Relaxed structures from a DFT study of the aqueous cleavage of the Si-Sn bond of SiH3-SnH3 (a cluster model of SiGeSn) by water; 3 further explicit waters

They can include metastable forms and fragments. Learned potentials proposed many of the starting structures.

The reactants' complex (14 H, 4 O, 1 Si and 1 Sn atoms, singlet), relaxed in B3LYP-D4 in a continuum of water:
20
pbc="F F F"
Si -1.946 0.889 0.329
Sn -0.301 2.6 -0.688
O 1.532 -0.765 -1.617
O -0.224 -2.686 -0.716
O 0.388 -2.012 1.883
O 2.093 -0.061 0.981
H -1.475 0.438 1.663
H -2.077 -0.298 -0.554
H -3.29 1.503 0.489
H 1.062 2.835 0.332
H 0.277 2.073 -2.218
H -1.053 4.128 -0.913
H 1.042 -0.056 -2.061
H 0.853 -1.448 -1.39
H -1.138 -2.417 -0.897
H -0.089 -2.489 0.245
H -0.367 -1.604 2.334
H 0.985 -1.257 1.652
H 1.93 -0.223 0.017
H 1.8 0.852 1.13

The products' complex (14 H, 4 O, 1 Si and 1 Sn atoms, singlet), relaxed in B3LYP-D4 in a continuum of water:
20
pbc="F F F"
Si -1.452 2.264 0.582
Sn 1.165 0.124 -2.256
O -1.159 0.726 1.114
O 1.163 -0.067 2.123
O -1.514 -1.695 -0.144
O 1.021 -2.397 0.693
H -1.775 3.167 1.718
H -0.282 2.819 -0.143
H -2.619 2.183 -0.326
H -0.525 0.393 -2.267
H 1.866 0.874 -3.628
H 1.479 -1.559 -2.313
H 1.846 0.783 -0.834
H -0.286 0.499 1.549
H 1.128 -0.28 3.068
H 1.203 -0.942 1.658
H -1.479 -0.795 0.257
H -1.49 -1.534 -1.1
H 1.599 -2.342 -0.085
H 0.114 -2.223 0.337

An intermediate (14 H, 4 O, 1 Si and 1 Sn atoms, singlet), relaxed in B3LYP-D4 in a continuum of water:
20
pbc="F F F"
Si 2.848 1.282 0.054
Sn -2.189 1.641 -1.543
O -2.019 -0.694 1.944
O 0.21 -1.472 0.968
O 1.276 0.797 0.334
O -0.601 -2.266 -1.323
H 3.689 0.395 0.886
H 3.195 1.13 -1.38
H 3.028 2.697 0.455
H -2.644 1.006 0.097
H -1.659 -0.016 -2.061
H -0.51 2.01 -0.945
H -2.293 -0.023 1.27
H -1.937 -0.199 2.775
H 0.698 -0.607 0.758
H 0.115 -2.466 -1.947
H -0.07 -1.853 0.052
H 0.54 1.254 -0.162
H -0.668 -1.185 1.428
H -1.01 -1.431 -1.661
